Relaxed structures from a DFT study of As on Sn's site in free-standing monolayer 1T-SnS2

They can include metastable forms and reference structures, such as a clean host or a free molecule. Learned potentials proposed many of the starting structures, and made any amorphous part.

A slab (AsS72Sn35, charge -1), relaxed in r2SCAN+rVV10:
108
Lattice="21.931 0 0 -10.9655 18.9928 0 0 0 19" pbc="T T F"
S 1.851 1.067 8.027
S 9.137 1.055 8.049
S 12.79 1.055 8.042
S 16.451 1.052 8.038
S 20.083 1.069 8.017
S 0.003 4.231 8.03
S 14.62 4.222 8.043
S 18.282 4.221 8.042
S -1.824 7.393 8.039
S 1.826 7.392 8.042
S 12.793 7.387 8.05
S 16.449 7.389 8.045
S 7.309 10.549 8.045
S -3.654 10.553 8.044
S 0 10.553 8.043
S 3.654 10.55 8.042
S 10.966 10.552 8.047
S 14.622 10.552 8.047
S -5.476 13.717 8.041
S -1.827 13.716 8.043
S 1.825 13.715 8.039
S 5.476 13.715 8.033
S 9.138 13.722 8.041
S 12.796 13.722 8.045
S -7.301 16.879 8.033
S -3.652 16.878 8.043
S -0.002 16.882 8.041
S 3.65 16.877 8.031
S 7.304 16.877 8.021
S 10.969 16.861 8.022
S 5.48 1.052 8.052
S 3.651 4.219 8.052
S 7.309 4.22 8.054
S 10.963 4.22 8.051
S 5.483 7.386 8.051
S 9.136 7.386 8.053
Sn 3.611 0 9.507
Sn 7.296 0 9.512
Sn 10.966 0 9.508
Sn 14.636 0 9.499
Sn 18.323 0.001 9.493
Sn -1.804 3.125 9.499
Sn 1.804 3.127 9.508
Sn 5.468 3.157 9.517
Sn 9.133 3.163 9.517
Sn 12.799 3.163 9.51
Sn 16.464 3.157 9.502
Sn -3.647 6.318 9.505
Sn 0 6.313 9.505
Sn 3.648 6.319 9.512
Sn 7.306 6.328 9.519
Sn 10.966 6.331 9.516
Sn 14.626 6.328 9.51
Sn -5.482 9.497 9.509
Sn -1.827 9.491 9.507
Sn 1.827 9.491 9.507
Sn 5.482 9.497 9.511
Sn 9.138 9.502 9.514
Sn 12.793 9.502 9.513
Sn -7.317 12.675 9.508
Sn -3.66 12.665 9.508
Sn 0 12.662 9.506
Sn 3.66 12.665 9.502
Sn 7.317 12.675 9.502
Sn 10.965 12.679 9.507
Sn -5.497 15.836 9.507
Sn -1.832 15.83 9.508
Sn 1.833 15.83 9.501
Sn 5.498 15.837 9.494
Sn -9.16 15.865 9.503
Sn 9.159 15.868 9.497
As -10.962 18.99 9.494
S -0.002 2.133 10.977
S 3.66 2.113 10.983
S 7.313 2.115 10.982
S 10.968 2.111 10.977
S 14.62 2.114 10.97
S 18.269 2.112 10.97
S -1.83 5.268 10.963
S 1.828 5.27 10.969
S 5.488 5.276 10.982
S 9.14 5.277 10.982
S 12.794 5.276 10.976
S 16.443 5.274 10.972
S -3.657 8.44 10.971
S 0 8.438 10.97
S 3.656 8.442 10.974
S 7.311 8.443 10.979
S 10.966 8.441 10.978
S 14.62 8.44 10.976
S -5.484 11.606 10.972
S -1.828 11.606 10.971
S 1.83 11.607 10.969
S 5.484 11.608 10.968
S 9.14 11.605 10.973
S 12.789 11.604 10.975
S -7.318 14.775 10.967
S -3.657 14.773 10.972
S 0.002 14.774 10.969
S 3.659 14.775 10.962
S 7.316 14.775 10.957
S 10.964 14.766 10.974
S -9.123 17.928 10.976
S -5.489 17.941 10.969
S -1.826 17.939 10.973
S 1.83 17.939 10.966
S 5.489 17.942 10.955
S 9.116 17.925 10.971

A slab (AsS72Sn35, charge -1), relaxed in HSE06:
108
Lattice="21.9573 0 0 -10.9787 19.0156 0 0 0 19" pbc="T T F"
S 1.846 1.065 8.039
S 5.485 1.051 8.049
S 9.149 1.054 8.044
S 12.809 1.054 8.044
S 20.106 1.069 8.036
S 0.001 4.233 8.036
S 7.316 4.224 8.044
S 10.979 4.224 8.044
S 14.641 4.224 8.046
S -1.827 7.4 8.039
S 1.827 7.4 8.038
S 5.487 7.395 8.042
S 9.148 7.396 8.043
S 12.81 7.396 8.044
S 16.47 7.396 8.044
S -3.658 10.565 8.04
S 0 10.566 8.04
S 3.658 10.565 8.039
S 7.318 10.566 8.043
S 10.979 10.568 8.044
S 14.64 10.566 8.044
S -5.484 13.734 8.04
S -1.828 13.733 8.04
S 1.828 13.733 8.04
S 5.484 13.734 8.04
S 12.81 13.74 8.05
S -7.312 16.898 8.037
S -3.656 16.898 8.04
S 0 16.901 8.041
S 3.657 16.898 8.041
S 7.312 16.898 8.038
S 10.98 16.887 8.041
S 16.472 1.052 8.051
S 3.651 4.222 8.051
S 18.304 4.224 8.052
S 9.148 13.742 8.051
Sn 3.615 -0.001 9.495
Sn 7.305 0 9.492
Sn 10.979 0 9.491
Sn 14.654 0 9.493
Sn 18.346 0 9.498
Sn -1.804 3.128 9.499
Sn 1.804 3.13 9.5
Sn 5.473 3.16 9.494
Sn 9.144 3.167 9.492
Sn 12.814 3.167 9.493
Sn 16.485 3.16 9.496
Sn -3.652 6.326 9.493
Sn 0 6.321 9.49
Sn 3.652 6.326 9.491
Sn 7.314 6.335 9.491
Sn 10.979 6.338 9.49
Sn 14.643 6.335 9.493
Sn -5.489 9.508 9.491
Sn -1.829 9.502 9.489
Sn 1.829 9.502 9.488
Sn 5.489 9.508 9.489
Sn 9.149 9.513 9.491
Sn 12.808 9.513 9.492
Sn -7.326 12.689 9.492
Sn -3.664 12.68 9.489
Sn 0 12.677 9.489
Sn 3.664 12.68 9.489
Sn 7.326 12.69 9.492
Sn 10.978 12.695 9.495
Sn -1.834 15.849 9.489
Sn 1.835 15.849 9.489
Sn -9.17 15.884 9.498
Sn -5.503 15.855 9.491
Sn 5.504 15.855 9.492
Sn 9.169 15.887 9.5
As -10.974 19.011 9.494
S 7.323 2.118 10.943
S 10.978 2.115 10.941
S 14.634 2.118 10.945
S -1.832 5.281 10.938
S 1.834 5.283 10.938
S 5.496 5.283 10.942
S 9.151 5.284 10.94
S 12.806 5.284 10.941
S 16.461 5.283 10.945
S 10.978 8.449 10.94
S -3.661 8.452 10.938
S 0 8.45 10.937
S 3.662 8.452 10.937
S 7.32 8.45 10.939
S 14.637 8.451 10.941
S -5.49 11.619 10.938
S -1.831 11.62 10.937
S 1.831 11.62 10.936
S 5.49 11.618 10.938
S 9.151 11.614 10.943
S 12.806 11.615 10.943
S -7.322 14.789 10.938
S -3.66 14.79 10.938
S 0 14.791 10.937
S 3.66 14.79 10.938
S 7.321 14.786 10.939
S -5.49 17.963 10.937
S -1.829 17.961 10.938
S 1.829 17.961 10.939
S 5.49 17.962 10.938
S 0.002 2.149 10.964
S 3.669 2.116 10.953
S 18.29 2.117 10.956
S 10.979 14.781 10.953
S -9.125 17.946 10.956
S 9.122 17.941 10.961

A slab (AsS72Sn35, charge -2, net moment 1 μB), relaxed in r2SCAN+rVV10:
108
Lattice="21.931 0 0 -10.9655 18.9928 0 0 0 19" pbc="T T F"
S 5.478 1.042 8.045
S 12.794 1.043 8.032
S 16.453 1.05 8.034
S 1.847 1.066 8.025
S 9.135 1.053 8.039
S 20.088 1.061 8.018
S 0.007 4.231 8.028
S 3.642 4.222 8.045
S 7.316 4.223 8.039
S 10.955 4.227 8.034
S 14.633 4.225 8.032
S 18.278 4.223 8.037
S -1.824 7.39 8.034
S 1.827 7.38 8.034
S 5.479 7.385 8.038
S 9.139 7.374 8.035
S 12.793 7.387 8.035
S 16.453 7.376 8.034
S -3.644 10.558 8.034
S -0.009 10.559 8.035
S 3.663 10.555 8.032
S 7.3 10.558 8.033
S 10.975 10.559 8.033
S 14.613 10.561 8.035
S -5.478 13.718 8.035
S -1.826 13.705 8.036
S 1.823 13.715 8.033
S 5.479 13.707 8.026
S 9.136 13.725 8.035
S 12.797 13.717 8.038
S -7.298 16.883 8.03
S -3.662 16.885 8.035
S 0.007 16.887 8.032
S 3.644 16.883 8.026
S 7.311 16.882 8.019
S 10.963 16.868 8.021
Sn 3.609 0 9.507
Sn 7.296 0 9.506
Sn 10.965 0 9.501
Sn 14.635 0 9.495
Sn 18.321 -0.001 9.494
Sn -1.804 3.125 9.5
Sn 1.804 3.125 9.507
Sn 5.468 3.157 9.508
Sn 9.133 3.163 9.504
Sn 12.798 3.163 9.499
Sn 16.463 3.156 9.498
Sn -3.648 6.318 9.5
Sn 0 6.314 9.502
Sn 3.647 6.318 9.505
Sn 7.306 6.328 9.504
Sn 10.966 6.331 9.5
Sn 14.626 6.328 9.5
Sn -5.483 9.496 9.501
Sn -1.828 9.49 9.502
Sn 1.827 9.491 9.502
Sn 5.482 9.496 9.5
Sn 9.138 9.501 9.5
Sn 12.793 9.502 9.5
Sn -7.317 12.674 9.502
Sn -3.66 12.664 9.503
Sn -0.001 12.661 9.502
Sn 3.659 12.664 9.497
Sn 7.317 12.673 9.496
Sn 10.965 12.678 9.499
Sn -5.497 15.836 9.504
Sn -1.833 15.829 9.503
Sn 1.831 15.829 9.497
Sn 5.496 15.835 9.493
Sn -9.16 15.866 9.502
Sn 9.159 15.866 9.497
As -10.965 18.99 9.494
S 0.002 2.129 10.98
S 3.653 2.11 10.982
S 7.32 2.109 10.975
S 10.957 2.105 10.969
S 14.627 2.107 10.966
S 18.263 2.108 10.971
S -1.833 5.276 10.963
S 1.83 5.269 10.966
S 5.486 5.285 10.975
S 9.141 5.277 10.969
S 12.79 5.287 10.967
S 16.443 5.274 10.967
S -3.649 8.432 10.968
S -0.01 8.433 10.969
S 3.665 8.434 10.968
S 7.301 8.437 10.97
S 10.974 8.433 10.967
S 14.609 8.435 10.968
S -5.488 11.617 10.969
S -1.828 11.606 10.968
S 1.826 11.618 10.967
S 5.486 11.607 10.963
S 9.137 11.613 10.967
S 12.789 11.603 10.968
S -7.312 14.768 10.965
S -3.668 14.768 10.971
S 0.009 14.766 10.968
S 3.649 14.769 10.962
S 7.322 14.768 10.957
S 10.957 14.762 10.972
S -9.124 17.932 10.979
S -5.488 17.943 10.967
S -1.829 17.95 10.969
S 1.83 17.94 10.962
S 5.486 17.95 10.956
S 9.117 17.926 10.973

A slab (AsS72Sn35, charge +2, net moment 1 μB), relaxed in HSE06:
108
Lattice="21.9573 0 0 -10.9787 19.0156 0 0 0 19" pbc="T T F"
S 5.452 1.061 8.047
S 16.504 1.061 8.047
S 3.645 4.192 8.046
S 18.312 4.192 8.048
S -1.835 7.37 8.04
S 1.833 7.371 8.039
S -3.676 10.555 8.026
S -0.001 10.554 8.013
S 3.675 10.555 8.025
S -5.513 13.743 8.04
S -1.839 13.739 8.012
S 1.838 13.739 8.012
S 5.512 13.743 8.038
S 9.171 13.764 8.045
S 12.787 13.763 8.046
S -3.679 16.919 8.04
S 0 16.922 8.026
S 3.678 16.919 8.04
S 1.68 0.97 8.1
S 20.277 0.97 8.1
S 9.138 1.071 8.058
S 12.819 1.071 8.059
S 0 4.191 8.06
S 7.316 4.224 8.068
S 10.978 4.23 8.085
S 14.641 4.224 8.07
S 5.496 7.378 8.057
S 9.152 7.393 8.083
S 12.805 7.393 8.084
S 16.461 7.378 8.059
S 7.337 10.566 8.056
S 10.979 10.568 8.068
S 14.621 10.567 8.058
S -7.349 16.921 8.059
S 7.349 16.921 8.059
S 10.978 17.076 8.099
As 0 0 9.504
Sn 3.648 0 9.503
Sn 7.313 0 9.502
Sn 10.979 0 9.5
Sn 14.643 0 9.502
Sn 18.309 0 9.503
Sn -1.824 3.16 9.503
Sn 1.824 3.16 9.503
Sn 5.49 3.17 9.513
Sn 9.152 3.172 9.533
Sn 12.805 3.172 9.533
Sn 16.467 3.17 9.515
Sn -3.657 6.334 9.503
Sn 0 6.339 9.491
Sn 3.656 6.334 9.5
Sn 7.323 6.341 9.532
Sn 10.978 6.339 9.541
Sn 14.634 6.34 9.533
Sn -5.49 9.508 9.5
Sn -1.83 9.512 9.469
Sn 1.829 9.512 9.467
Sn 5.489 9.508 9.498
Sn 9.149 9.504 9.531
Sn 12.808 9.504 9.532
Sn -7.323 12.682 9.501
Sn -3.656 12.675 9.467
Sn 0 12.677 9.458
Sn 3.655 12.675 9.466
Sn 7.322 12.682 9.499
Sn 10.978 12.677 9.512
Sn -5.489 15.846 9.491
Sn -1.826 15.844 9.467
Sn 1.826 15.844 9.468
Sn 5.488 15.846 9.49
Sn -9.155 15.856 9.502
Sn 9.154 15.856 9.502
S 0 1.94 10.907
S 3.63 2.096 10.946
S 18.327 2.095 10.946
S 0 8.45 10.932
S -3.642 8.451 10.944
S 3.642 8.45 10.942
S -5.482 11.637 10.943
S -1.826 11.624 10.916
S 1.826 11.623 10.915
S 5.482 11.637 10.941
S -3.661 14.791 10.933
S -0.001 14.786 10.916
S 3.661 14.791 10.932
S 10.978 14.824 10.944
S -1.84 17.945 10.943
S 1.839 17.944 10.943
S -9.299 18.045 10.906
S 9.298 18.045 10.906
S 7.301 2.098 10.963
S 10.978 2.094 10.975
S 14.655 2.098 10.964
S -1.808 5.254 10.958
S 1.808 5.254 10.957
S 5.467 5.275 10.962
S 9.14 5.278 10.987
S 12.816 5.278 10.988
S 16.49 5.275 10.964
S 7.302 8.461 10.973
S 10.978 8.462 10.986
S 14.654 8.461 10.974
S 9.144 11.644 10.961
S 12.812 11.644 10.962
S -7.334 14.823 10.957
S 7.333 14.823 10.956
S -5.525 17.955 10.958
S 5.525 17.955 10.957

A slab (AsS72Sn35, charge +1), relaxed in HSE06:
108
Lattice="21.9573 0 0 -10.9787 19.0156 0 0 0 19" pbc="T T F"
S 5.454 1.049 8.036
S 9.139 1.05 8.044
S 12.818 1.05 8.044
S 16.504 1.049 8.036
S 3.637 4.197 8.034
S 7.313 4.222 8.028
S 10.978 4.223 8.029
S 14.644 4.222 8.027
S 18.321 4.197 8.034
S 5.479 7.39 8.043
S 9.147 7.397 8.031
S 12.81 7.397 8.03
S 16.478 7.39 8.042
S 7.319 10.577 8.047
S 10.978 10.573 8.033
S 14.638 10.577 8.046
S 9.162 13.769 8.042
S 12.795 13.768 8.041
S 1.681 0.969 8.098
S 20.276 0.969 8.099
S 0 4.199 8.063
S -1.824 7.381 8.062
S 1.824 7.381 8.063
S -3.658 10.567 8.063
S 0 10.561 8.069
S 3.658 10.566 8.064
S -5.499 13.747 8.069
S -1.834 13.736 8.072
S 1.834 13.736 8.072
S 5.499 13.746 8.069
S -7.342 16.915 8.07
S -3.675 16.904 8.068
S 0 16.9 8.064
S 3.675 16.904 8.067
S 7.342 16.915 8.07
S 10.979 17.074 8.102
As 0 -0.001 9.5
Sn 3.653 0 9.5
Sn 7.313 0 9.501
Sn 10.979 0 9.5
Sn 14.644 0 9.5
Sn 18.304 0.001 9.501
Sn -1.826 3.163 9.497
Sn 1.826 3.163 9.496
Sn 5.49 3.17 9.474
Sn 9.149 3.169 9.48
Sn 12.808 3.169 9.479
Sn 16.467 3.17 9.472
Sn -3.656 6.333 9.497
Sn 0 6.34 9.519
Sn 3.656 6.333 9.498
Sn 7.319 6.339 9.48
Sn 10.979 6.338 9.478
Sn 14.638 6.339 9.479
Sn -5.489 9.508 9.5
Sn -1.83 9.508 9.518
Sn 1.83 9.508 9.518
Sn 5.489 9.508 9.501
Sn 9.148 9.508 9.483
Sn 12.809 9.508 9.482
Sn -7.322 12.683 9.504
Sn -3.66 12.677 9.521
Sn 0 12.677 9.523
Sn 3.66 12.677 9.521
Sn 7.322 12.683 9.504
Sn 10.978 12.676 9.48
Sn -5.488 15.846 9.527
Sn -1.83 15.847 9.521
Sn 1.829 15.847 9.521
Sn 5.487 15.846 9.527
Sn -9.152 15.852 9.505
Sn 9.151 15.852 9.505
S 0 1.942 10.899
S 3.637 2.101 10.931
S 7.303 2.112 10.933
S 10.979 2.116 10.936
S 14.654 2.112 10.933
S 18.32 2.101 10.931
S 5.48 5.269 10.932
S 9.145 5.28 10.929
S 12.813 5.28 10.928
S 16.477 5.269 10.931
S 7.321 8.449 10.937
S 14.636 8.449 10.937
S 10.979 8.455 10.931
S 9.155 11.634 10.938
S 12.802 11.635 10.937
S 10.979 14.817 10.937
S -9.297 18.047 10.903
S 9.297 18.047 10.903
S -1.816 5.248 10.959
S 1.816 5.247 10.96
S -3.659 8.439 10.954
S 0 8.443 10.968
S 3.659 8.439 10.955
S -5.499 11.625 10.958
S -1.832 11.618 10.97
S 1.832 11.619 10.97
S 5.499 11.626 10.958
S -7.342 14.819 10.967
S -3.665 14.794 10.973
S 0 14.792 10.971
S 3.665 14.794 10.973
S 7.341 14.819 10.968
S -5.525 17.966 10.965
S -1.839 17.966 10.957
S 1.84 17.966 10.956
S 5.525 17.966 10.964

A slab (AsS72Sn35, charge +1), relaxed in HSE06:
108
Lattice="21.9573 0 0 -10.9787 19.0156 0 0 0 19" pbc="T T F"
S 20.131 1.035 7.831
S 18.182 4.301 7.753
S 12.811 13.608 7.758
S 7.282 16.886 7.837
S 10.962 16.937 7.842
S 12.798 1.053 7.925
S 16.447 1.059 7.864
S 10.986 4.232 7.924
S 14.609 4.235 7.886
S 7.361 4.256 7.935
S 9.153 7.407 7.924
S 12.807 7.401 7.906
S 16.464 7.419 7.918
S 10.968 10.545 7.888
S 7.307 10.567 7.925
S 14.651 10.559 7.92
S 5.456 13.72 7.915
S 9.138 13.726 7.867
S 3.625 16.889 7.915
S 5.531 1.066 8
S 9.158 1.053 7.964
S 1.99 1.153 7.973
S 3.681 4.263 8.002
S -1.807 7.374 7.974
S 1.816 7.361 8.013
S 5.486 7.413 7.963
S 3.632 10.548 7.972
S -3.658 10.571 7.981
S -0.01 10.552 7.996
S -1.85 13.74 7.998
S 1.798 13.721 7.97
S -5.501 13.772 7.977
S -3.699 16.916 8.016
S -0.033 16.896 7.974
S 0.065 4.106 8.059
S -7.393 17.026 8.061
Sn 19.934 3.228 9.055
Sn 12.761 15.659 9.063
Sn 16.418 3.164 9.306
Sn 10.945 12.646 9.31
Sn 5.467 15.84 9.341
Sn 9.119 15.854 9.278
Sn 7.305 18.996 9.272
As 10.897 18.974 9.299
Sn 10.978 0.003 9.406
Sn 5.585 3.23 9.398
Sn 9.187 3.181 9.397
Sn 12.807 3.17 9.369
Sn 10.985 6.348 9.375
Sn 14.629 6.346 9.354
Sn -3.679 6.369 9.363
Sn 7.343 6.374 9.397
Sn -5.493 9.511 9.399
Sn -1.829 9.503 9.437
Sn 1.82 9.495 9.448
Sn 5.486 9.514 9.404
Sn 9.144 9.515 9.37
Sn 12.805 9.505 9.356
Sn -7.307 12.655 9.366
Sn -3.668 12.688 9.439
Sn -0.013 12.675 9.447
Sn 3.641 12.671 9.405
Sn 7.298 12.679 9.352
Sn 1.81 15.842 9.406
Sn 3.645 19.006 9.351
Sn 7.332 0.03 9.452
Sn 3.68 0.167 9.515
Sn 1.975 3.108 9.519
Sn 0.008 6.304 9.466
Sn 3.686 6.341 9.451
Sn -5.519 15.878 9.469
Sn -1.85 15.853 9.451
S 18.371 2.13 10.69
S 11.025 14.856 10.694
S 9.145 17.964 10.707
S 11.019 2.124 10.848
S 14.668 2.113 10.803
S -1.868 5.153 10.762
S 9.181 5.307 10.838
S 12.827 5.29 10.816
S 16.476 5.257 10.777
S 7.343 8.489 10.847
S 10.989 8.473 10.817
S 14.63 8.452 10.822
S 5.494 11.634 10.84
S 12.786 11.649 10.78
S 9.158 11.655 10.804
S -7.452 14.83 10.768
S 3.666 14.799 10.835
S 7.334 14.808 10.774
S 1.839 17.965 10.841
S 5.509 17.973 10.772
S 7.396 2.155 10.875
S 1.823 5.23 10.918
S 5.558 5.336 10.874
S -3.672 8.43 10.86
S -0.018 8.423 10.9
S 3.662 8.45 10.886
S -5.518 11.628 10.861
S -1.847 11.615 10.892
S 1.825 11.618 10.884
S -3.697 14.796 10.903
S -0.009 14.795 10.885
S -5.543 17.989 10.919
S -1.834 17.971 10.889
S 3.902 2.256 10.964
S 0.63 1.564 11.247
S -9.328 18.79 11.234

A slab (AsS72Sn35, net moment 1 μB), relaxed in HSE06:
108
Lattice="21.9573 0 0 -10.9787 19.0156 0 0 0 19" pbc="T T F"
S 5.468 1.05 8.045
S 9.143 1.049 8.045
S 12.814 1.049 8.044
S 16.489 1.05 8.044
S 3.642 4.211 8.046
S 7.312 4.222 8.033
S 10.978 4.222 8.03
S 14.644 4.222 8.033
S 18.314 4.211 8.045
S 5.479 7.394 8.045
S 9.145 7.397 8.03
S 12.811 7.397 8.03
S 16.477 7.394 8.045
S 7.315 10.573 8.044
S 10.978 10.572 8.033
S 14.642 10.573 8.045
S 9.153 13.756 8.044
S 12.804 13.756 8.044
S 1.767 1.021 8.068
S 20.19 1.021 8.067
S 0 4.221 8.056
S -1.825 7.394 8.063
S 1.824 7.393 8.063
S -3.655 10.567 8.064
S 0 10.565 8.073
S 3.654 10.567 8.063
S -5.488 13.739 8.062
S -1.83 13.733 8.072
S 1.829 13.733 8.072
S 5.488 13.739 8.061
S -7.324 16.906 8.056
S -3.664 16.899 8.062
S -0.001 16.897 8.063
S 3.663 16.899 8.061
S 7.324 16.906 8.055
S 10.978 16.976 8.067
As 0 -0.001 9.498
Sn 3.631 0 9.499
Sn 7.307 0 9.499
Sn 10.978 0 9.499
Sn 14.65 0 9.499
Sn 18.326 0 9.499
Sn -1.816 3.145 9.5
Sn 1.815 3.145 9.501
Sn 5.481 3.165 9.485
Sn 9.146 3.168 9.481
Sn 12.811 3.168 9.481
Sn 16.475 3.165 9.485
Sn -3.654 6.328 9.501
Sn 0 6.33 9.515
Sn 3.653 6.329 9.501
Sn 7.316 6.337 9.482
Sn 10.978 6.339 9.475
Sn 14.641 6.337 9.482
Sn -5.49 9.508 9.5
Sn -1.83 9.505 9.519
Sn 1.829 9.505 9.519
Sn 5.489 9.508 9.5
Sn 9.148 9.511 9.481
Sn 12.808 9.511 9.481
Sn -7.325 12.687 9.5
Sn -3.662 12.679 9.519
Sn 0 12.677 9.525
Sn 3.662 12.679 9.518
Sn 7.324 12.688 9.499
Sn 10.978 12.686 9.484
Sn -1.833 15.848 9.518
Sn 1.832 15.848 9.517
Sn -9.163 15.87 9.499
Sn -5.497 15.851 9.514
Sn 5.496 15.851 9.513
Sn 9.162 15.871 9.499
S 0 2.042 10.931
S 3.654 2.11 10.943
S 7.314 2.117 10.938
S 10.978 2.118 10.936
S 14.642 2.117 10.937
S 18.302 2.11 10.943
S 5.49 5.277 10.938
S 9.149 5.282 10.928
S 12.808 5.282 10.927
S 16.466 5.276 10.938
S 7.324 8.449 10.936
S 14.633 8.449 10.936
S 10.978 8.451 10.927
S 9.154 11.623 10.937
S 12.802 11.623 10.937
S 10.978 14.796 10.942
S -9.212 17.995 10.93
S 9.211 17.995 10.93
S -1.826 5.261 10.955
S 1.825 5.261 10.956
S -3.664 8.443 10.955
S 0 8.444 10.967
S 3.663 8.443 10.955
S -5.499 11.622 10.955
S -1.833 11.619 10.97
S 1.833 11.619 10.97
S 5.499 11.622 10.954
S -7.336 14.805 10.954
S -3.666 14.794 10.966
S 0 14.794 10.97
S 3.666 14.794 10.965
S 7.335 14.805 10.953
S -5.511 17.966 10.954
S -1.836 17.967 10.954
S 1.835 17.967 10.954
S 5.51 17.966 10.953

A slab (AsS72Sn35, charge +2, net moment 1 μB), relaxed in rev-vdW-DF2:
108
Lattice="22.0974 0 0 -11.0487 19.1369 0 0 0 19" pbc="T T F"
S 18.368 4.292 7.739
S 12.896 13.709 7.683
S 7.331 16.988 7.75
S 11.056 17.075 7.722
S 20.359 1.029 7.776
S 12.886 1.057 7.836
S 16.588 1.068 7.782
S 7.387 4.273 7.847
S 11.058 4.253 7.827
S 14.727 4.256 7.807
S 9.21 7.446 7.831
S 12.9 7.439 7.819
S 7.355 10.629 7.841
S 11.044 10.605 7.795
S 14.756 10.619 7.843
S 5.497 13.806 7.837
S 9.21 13.82 7.778
S 3.652 16.999 7.833
S 5.512 1.068 7.92
S 9.196 1.054 7.875
S -1.808 7.415 7.941
S 5.507 7.441 7.889
S 16.591 7.45 7.857
S -3.675 10.636 7.922
S -0.008 10.619 7.938
S 3.656 10.614 7.901
S -1.865 13.83 7.931
S 1.812 13.81 7.896
S -5.537 13.867 7.916
S -3.741 17.026 7.948
S -0.039 17.003 7.894
S 1.861 1.126 7.96
S 0.076 4.156 8.032
S 3.651 4.245 7.965
S 1.826 7.407 7.966
S -7.457 17.147 8.008
Sn 20.12 3.264 9.144
Sn 12.887 15.73 9.068
As 10.98 18.984 9.073
Sn 11.023 12.709 9.248
Sn 9.14 15.926 9.235
Sn 7.337 19.099 9.236
Sn 9.245 3.199 9.333
Sn 12.894 3.188 9.311
Sn 16.542 3.186 9.27
Sn 7.391 6.409 9.344
Sn 11.058 6.381 9.314
Sn 14.729 6.379 9.312
Sn 9.206 9.565 9.314
Sn 12.892 9.552 9.303
Sn -7.338 12.712 9.331
Sn 7.339 12.746 9.307
Sn 5.487 15.932 9.298
Sn 3.666 19.124 9.304
Sn 7.376 0.026 9.407
Sn 11.046 0.001 9.354
Sn 5.611 3.252 9.362
Sn -3.693 6.407 9.361
Sn 3.706 6.393 9.432
Sn -5.519 9.561 9.37
Sn -1.838 9.573 9.425
Sn 1.837 9.567 9.427
Sn 5.521 9.572 9.363
Sn -3.683 12.765 9.414
Sn -0.01 12.759 9.415
Sn 3.663 12.75 9.368
Sn 1.818 15.943 9.364
Sn -1.857 15.953 9.417
Sn 3.713 0.168 9.487
Sn 0.013 6.378 9.484
Sn -5.538 15.968 9.457
Sn 1.946 3.181 9.575
S 9.227 18.082 10.647
S 18.512 2.101 10.71
S 11.092 14.993 10.675
S 11.086 2.135 10.822
S 14.775 2.115 10.786
S -1.86 5.202 10.839
S 9.236 5.33 10.814
S 12.909 5.313 10.798
S 16.586 5.278 10.789
S 7.394 8.537 10.83
S 11.06 8.52 10.796
S 14.722 8.5 10.816
S 5.536 11.71 10.835
S 9.224 11.738 10.783
S 12.864 11.724 10.765
S -7.487 14.907 10.791
S 3.691 14.895 10.831
S 7.378 14.9 10.773
S 1.851 18.082 10.828
S 5.546 18.077 10.767
S 7.43 2.162 10.854
S 5.59 5.357 10.87
S -3.693 8.485 10.882
S -0.011 8.505 10.933
S 3.698 8.517 10.896
S -5.55 11.696 10.869
S -1.855 11.7 10.906
S 1.843 11.703 10.891
S -3.712 14.892 10.916
S -0.005 14.895 10.886
S -5.597 18.102 10.934
S -1.852 18.089 10.881
S 3.912 2.241 10.976
S 1.852 5.32 10.981
S -9.615 19.026 11.182
S 0.559 1.742 11.317
